Relaxed structures: Pm-3m TiIr3(110) on Fm-3m CdF2(110)

3 cells of TiIr3(110) on 3 of CdF2(110), with [1-11] along [1-1-2]; the film is strained by −1.0% and −1.0% in the plane and +0.7% along its normal. The learned potential PET-MAD placed the film on the substrate, for up to three pairs of terminations. DFT then relaxed up to 6 Å on each side of the interface, with the rest of the substrate held and the rest of the film rigid, and the same atoms of each slab alone.

The interface (30 Cd, 60 F, 45 Ir and 15 Ti atoms), relaxed in r2SCAN+rVV10:
150
Lattice="3.8031 5.3784 0 -7.6063 5.3784 0 0 0 44.8" pbc="T T F"
F 0.003 1.417 6.737
F -3.805 3.964 6.73
F -0.002 3.964 6.73
F -3.8 6.795 6.737
F 0.003 6.795 6.737
F -3.805 9.342 6.73
Cd -1.9 2.69 6.927
Cd 1.903 2.69 6.927
Cd -1.9 8.069 6.927
Cd -3.804 5.378 8.578
Cd -0.001 5.378 8.578
Cd 3.802 5.378 8.578
F -5.707 4.059 8.713
F -1.903 4.059 8.713
F 1.9 4.059 8.713
F -5.705 6.697 8.709
F -1.901 6.697 8.709
F 1.902 6.697 8.709
F -0.001 1.342 10.558
Cd -1.903 2.689 10.593
Cd 1.901 2.689 10.593
F -3.805 4.034 10.558
F -0.002 4.034 10.558
F -3.804 6.721 10.558
F -0.001 6.721 10.558
Cd -1.903 8.067 10.593
F -3.805 9.412 10.558
Cd 0 0 12.459
F -1.902 1.345 12.459
F -5.705 4.034 12.459
F -1.902 4.034 12.459
F 1.902 4.034 12.459
Cd -3.803 5.378 12.459
Cd 0 5.378 12.459
F -5.705 6.723 12.459
F -1.902 6.723 12.459
F 0 1.345 14.361
Cd -1.902 2.689 14.361
Cd 1.902 2.689 14.361
F -3.803 4.034 14.361
F 0 4.034 14.361
F -3.803 6.723 14.361
F 0 6.723 14.361
Cd -1.902 8.068 14.361
F -3.803 9.412 14.361
Cd 0 0 16.262
F -1.902 1.345 16.262
F -5.705 4.034 16.262
F -1.902 4.034 16.262
F 1.902 4.034 16.262
Cd -3.803 5.378 16.262
Cd 0 5.378 16.262
F -5.705 6.723 16.262
F -1.902 6.723 16.262
F 0 1.345 18.164
Cd -1.902 2.689 18.164
Cd 1.902 2.689 18.164
F -3.803 4.034 18.164
F 0 4.034 18.164
F -3.803 6.723 18.164
F 0 6.723 18.164
Cd -1.902 8.068 18.164
F -3.803 9.412 18.164
F -1.876 1.345 20.015
F -5.707 4.038 20.025
F 1.883 3.97 20.032
F -1.849 4.092 20.035
Cd 3.788 5.37 20.046
Cd -3.831 5.401 20.096
Cd 0.049 5.396 20.098
F -1.995 6.718 20.065
F -5.684 6.705 20.19
Cd -2.021 2.823 21.83
F -0.024 6.877 21.781
F -0.088 1.629 21.881
Cd -1.952 8.065 21.924
F -3.697 9.497 22
F -4.012 4.122 22.053
F -3.797 6.768 22.235
Cd -5.658 8.003 22.15
F 1.36 4.742 22.34
F -1.496 4.807 22.685
Cd 3.215 5.629 23.587
F -2.279 2.154 23.907
Cd -3.357 5.134 23.967
Cd 0.214 5.684 24.027
F -6.056 6.446 24.007
F -1.531 7.124 23.964
F 0.066 3.238 24.17
F -2.078 9.395 24.582
Ti -6.374 5.607 25.843
Ti -1.583 7.759 25.836
Ir -2.754 3.114 25.93
Ti -0.132 3.695 25.974
Ir 2.37 4.761 25.958
Ir -3.958 6.639 26.093
Ir 0.433 6.135 27.061
Ir -0.819 1.59 27.186
Ir -2.062 5.245 27.229
Ir 1.755 2.576 27.261
Ir -4.564 4.375 27.298
Ir -3.376 8.881 27.295
Ti -2.684 2.971 28.615
Ir -0.172 3.903 28.602
Ir -6.502 5.719 28.586
Ir -1.43 7.491 28.564
Ti 2.337 4.827 28.716
Ti -3.953 6.605 28.713
Ir 0.462 6.156 29.945
Ir -0.801 1.673 29.97
Ir 1.733 2.571 29.987
Ir -4.609 4.352 29.983
Ir -2.066 5.25 29.951
Ir -3.332 8.846 29.985
Ir -2.702 3.015 31.339
Ti -0.165 3.911 31.339
Ir 2.369 4.808 31.339
Ti -6.504 5.704 31.339
Ir -3.97 6.601 31.339
Ti -1.433 7.496 31.339
Ir -0.799 1.671 32.706
Ir 1.738 2.566 32.707
Ir -4.6 4.359 32.707
Ir -2.067 5.256 32.706
Ir 0.47 6.152 32.707
Ir -3.334 8.842 32.706
Ti -2.7 3.016 34.073
Ir -0.165 3.911 34.056
Ti 2.371 4.809 34.073
Ir -6.503 5.704 34.056
Ti -3.968 6.602 34.073
Ir -1.433 7.497 34.056
Ir -0.792 1.67 35.426
Ir 1.735 2.566 35.427
Ir -4.604 4.358 35.427
Ir -2.06 5.256 35.426
Ir 0.467 6.151 35.427
Ir -3.328 8.841 35.426
Ir -2.698 3.015 36.808
Ti -0.16 3.916 36.793
Ir 2.373 4.808 36.808
Ti -6.499 5.708 36.793
Ir -3.965 6.601 36.808
Ti -1.428 7.501 36.793
Ir -0.759 1.683 38.048
Ir -2.027 5.269 38.048
Ir -3.295 8.854 38.048
Ir 1.709 2.555 38.05
Ir -4.63 4.348 38.05
Ir 0.441 6.141 38.05

The strained slab of Pm-3m TiIr3(110) alone (45 Ir and 15 Ti atoms), relaxed in r2SCAN+rVV10:
60
Lattice="3.8031 5.3784 0 -7.6063 5.3784 0 0 0 25.6" pbc="T T F"
Ir -2.713 3.01 6.788
Ti -0.177 3.906 6.827
Ir 2.358 4.803 6.788
Ti -6.516 5.699 6.827
Ir -3.981 6.596 6.788
Ti -1.445 7.492 6.827
Ir -0.813 1.662 7.969
Ir 1.726 2.564 7.969
Ir -4.613 4.357 7.969
Ir -2.081 5.248 7.969
Ir 0.458 6.15 7.969
Ir -3.349 8.834 7.969
Ti -2.713 3.01 9.419
Ir -0.177 3.906 9.36
Ti 2.358 4.803 9.419
Ir -6.516 5.699 9.36
Ti -3.981 6.596 9.419
Ir -1.445 7.492 9.36
Ir -0.809 1.664 10.76
Ir 1.722 2.562 10.76
Ir -4.617 4.355 10.76
Ir -2.076 5.25 10.76
Ir 0.454 6.148 10.76
Ir -3.344 8.835 10.76
Ir -2.714 3.01 12.118
Ti -0.177 3.906 12.119
Ir 2.357 4.803 12.118
Ti -6.515 5.699 12.119
Ir -3.981 6.596 12.118
Ti -1.444 7.491 12.119
Ir -0.81 1.666 13.485
Ir 1.727 2.561 13.486
Ir -4.612 4.354 13.486
Ir -2.078 5.251 13.485
Ir 0.459 6.147 13.486
Ir -3.346 8.837 13.485
Ir -0.176 3.906 14.835
Ir -6.515 5.699 14.835
Ir -1.444 7.492 14.835
Ti -2.712 3.011 14.853
Ti 2.359 4.804 14.853
Ti -3.979 6.597 14.853
Ir -0.804 1.665 16.206
Ir 1.724 2.56 16.206
Ir -4.615 4.353 16.206
Ir -2.072 5.251 16.206
Ir 0.456 6.146 16.206
Ir -3.339 8.836 16.206
Ir -2.709 3.01 17.587
Ti -0.172 3.911 17.572
Ir 2.362 4.803 17.587
Ti -6.51 5.703 17.572
Ir -3.977 6.596 17.587
Ti -1.439 7.496 17.572
Ir -0.771 1.678 18.828
Ir 1.697 2.55 18.829
Ir -4.641 4.343 18.829
Ir -2.038 5.263 18.828
Ir 0.43 6.135 18.829
Ir -3.306 8.849 18.828

The interface (30 Cd, 60 F, 45 Ir and 15 Ti atoms), relaxed in r2SCAN+rVV10:
150
Lattice="3.8031 5.3784 0 -7.6063 5.3784 0 0 0 44.8" pbc="T T F"
F -3.805 3.964 6.649
F -0.002 3.964 6.649
F -3.805 9.342 6.649
F 0.003 1.417 6.655
F -3.8 6.795 6.655
F 0.003 6.795 6.655
Cd -1.9 2.69 6.846
Cd 1.903 2.69 6.846
Cd -1.9 8.069 6.846
Cd -3.804 5.378 8.496
Cd -0.001 5.378 8.496
Cd 3.802 5.378 8.496
F -5.707 4.059 8.631
F -1.903 4.059 8.631
F 1.9 4.059 8.631
F -5.705 6.697 8.628
F -1.901 6.697 8.628
F 1.902 6.697 8.628
F -0.001 1.342 10.477
Cd -1.903 2.689 10.512
Cd 1.901 2.689 10.512
F -3.805 4.034 10.476
F -0.002 4.034 10.476
F -3.804 6.721 10.477
F -0.001 6.721 10.477
Cd -1.903 8.067 10.512
F -3.805 9.412 10.476
Cd 0 0 12.378
F -1.902 1.345 12.378
F -5.705 4.034 12.378
F -1.902 4.034 12.378
F 1.902 4.034 12.378
Cd -3.803 5.378 12.378
Cd 0 5.378 12.378
F -5.705 6.723 12.378
F -1.902 6.723 12.378
F 0 1.345 14.279
Cd -1.902 2.689 14.279
Cd 1.902 2.689 14.279
F -3.803 4.034 14.279
F 0 4.034 14.279
F -3.803 6.723 14.279
F 0 6.723 14.279
Cd -1.902 8.068 14.279
F -3.803 9.412 14.279
Cd 0 0 16.181
F -1.902 1.345 16.181
F -5.705 4.034 16.181
F -1.902 4.034 16.181
F 1.902 4.034 16.181
Cd -3.803 5.378 16.181
Cd 0 5.378 16.181
F -5.705 6.723 16.181
F -1.902 6.723 16.181
F 0 1.345 18.082
Cd -1.902 2.689 18.082
Cd 1.902 2.689 18.082
F -3.803 4.034 18.082
F 0 4.034 18.082
F -3.803 6.723 18.082
F 0 6.723 18.082
Cd -1.902 8.068 18.082
F -3.803 9.412 18.082
F -1.888 1.338 19.946
F -1.915 4.042 19.941
Cd 0.003 5.385 19.92
Cd -0.007 0.01 20.026
F -5.713 4.05 19.971
F 1.934 4.025 20.03
Cd -3.798 5.394 19.988
F -5.718 6.721 19.968
F -1.91 6.739 20.009
F -0.105 4.054 21.777
F 0.099 6.767 21.782
F -0.045 1.349 21.892
Cd -1.895 2.695 21.925
Cd 1.813 2.656 21.882
F -3.756 4.113 21.868
F -3.912 6.793 21.903
Cd -1.826 8.133 21.853
F -3.68 9.434 22.013
Cd -0.013 5.397 23.545
F 1.753 3.997 23.632
F -1.827 6.731 23.563
Cd -3.777 5.673 23.841
F -1.835 1.323 23.921
F -5.363 4.008 23.894
F -2.024 4.006 23.876
F -5.897 6.686 23.919
Cd -3.779 10.321 24.053
Ir 1.248 1.817 25.994
Ir -2.463 4.456 26.015
Ir 2.429 6.316 26.002
Ir -1.34 8.956 26.02
Ir -3.832 8.109 26.057
Ir -0.081 5.375 26.191
Ir 1.859 4.048 27.343
Ti -7.027 4.992 27.291
Ir -4.456 5.825 27.282
Ti -1.965 6.752 27.333
Ir 0.57 7.66 27.322
Ti -0.634 3.059 27.351
Ir 1.23 1.795 28.659
Ir -2.573 4.502 28.672
Ir 2.497 6.283 28.671
Ir -3.841 8.074 28.69
Ir -1.321 8.983 28.679
Ir -0.031 5.399 28.768
Ti -4.471 5.831 30.047
Ti -3.215 2.272 30.056
Ir -0.68 3.14 30.059
Ti 1.864 4.037 30.069
Ir -1.944 6.741 30.066
Ir -3.204 10.326 30.052
Ir 1.226 1.806 31.424
Ir -2.575 4.495 31.425
Ir -0.041 5.392 31.424
Ir 2.496 6.287 31.425
Ir -3.843 8.08 31.425
Ir -1.309 8.978 31.424
Ti -0.675 3.15 32.791
Ir 1.858 4.047 32.791
Ir -4.48 5.84 32.791
Ti -1.943 6.736 32.791
Ir 0.591 7.633 32.791
Ti -3.211 10.321 32.791
Ir 1.226 1.805 34.152
Ir -2.57 4.496 34.151
Ir -0.041 5.39 34.152
Ir 2.501 6.289 34.151
Ir -3.838 8.082 34.151
Ir -1.309 8.976 34.152
Ir -0.673 3.151 35.535
Ti 1.859 4.048 35.507
Ti -4.479 5.841 35.507
Ir -1.94 6.737 35.535
Ti 0.592 7.634 35.507
Ir -3.208 10.323 35.535
Ir 1.237 1.807 36.923
Ir -2.576 4.493 36.921
Ir -0.031 5.393 36.923
Ir 2.495 6.285 36.921
Ir -3.844 8.078 36.921
Ir -1.298 8.979 36.923
Ti -0.673 3.15 38.078
Ir 1.865 4.046 38.138
Ir -4.474 5.839 38.138
Ti -1.94 6.735 38.078
Ir 0.597 7.632 38.138
Ti -3.208 10.321 38.078

The strained slab of Pm-3m TiIr3(110) alone (45 Ir and 15 Ti atoms), relaxed in r2SCAN+rVV10:
60
Lattice="3.8031 5.3784 0 -7.6063 5.3784 0 0 0 25.6" pbc="T T F"
Ir -1.272 0.945 6.768
Ir 1.173 1.817 6.768
Ir -2.54 4.53 6.768
Ir -0.094 5.403 6.768
Ir -3.808 8.116 6.768
Ir -1.362 8.989 6.768
Ir -3.219 2.278 8.008
Ti -0.684 3.174 8.029
Ir 1.852 4.071 8.008
Ti -7.022 4.967 8.029
Ir -4.486 5.863 8.008
Ti -1.951 6.76 8.029
Ir -1.318 0.931 9.386
Ir 1.219 1.831 9.386
Ir -5.12 3.624 9.386
Ir -2.586 4.517 9.386
Ir -0.049 5.417 9.386
Ir -3.853 8.102 9.386
Ti -3.219 2.278 10.766
Ir -0.684 3.174 10.758
Ti 1.852 4.071 10.766
Ir -7.022 4.967 10.758
Ti -4.487 5.863 10.766
Ir -1.951 6.76 10.758
Ir -1.317 0.932 12.116
Ir 1.217 1.83 12.115
Ir -5.121 3.623 12.115
Ir -2.584 4.518 12.116
Ir -0.05 5.415 12.115
Ir -3.852 8.104 12.116
Ir -3.222 2.278 13.482
Ti -0.685 3.174 13.482
Ir 1.849 4.071 13.482
Ti -7.023 4.966 13.482
Ir -4.489 5.864 13.482
Ti -1.952 6.759 13.482
Ir -1.312 0.934 14.842
Ir 1.217 1.828 14.843
Ir -5.122 3.621 14.843
Ir -2.579 4.52 14.842
Ir -0.051 5.414 14.843
Ir -3.847 8.105 14.842
Ti -3.221 2.279 16.198
Ir -0.682 3.175 16.225
Ti 1.85 4.072 16.198
Ir -7.02 4.968 16.225
Ti -4.488 5.865 16.198
Ir -1.95 6.76 16.225
Ir 1.228 1.831 17.614
Ir -5.111 3.624 17.614
Ir -2.585 4.516 17.612
Ir -0.04 5.416 17.614
Ir 2.485 6.309 17.612
Ir -3.853 8.102 17.612
Ir -3.215 2.276 18.829
Ti -0.682 3.173 18.768
Ir 1.856 4.069 18.829
Ti -7.02 4.966 18.768
Ir -4.483 5.862 18.829
Ti -1.95 6.759 18.768
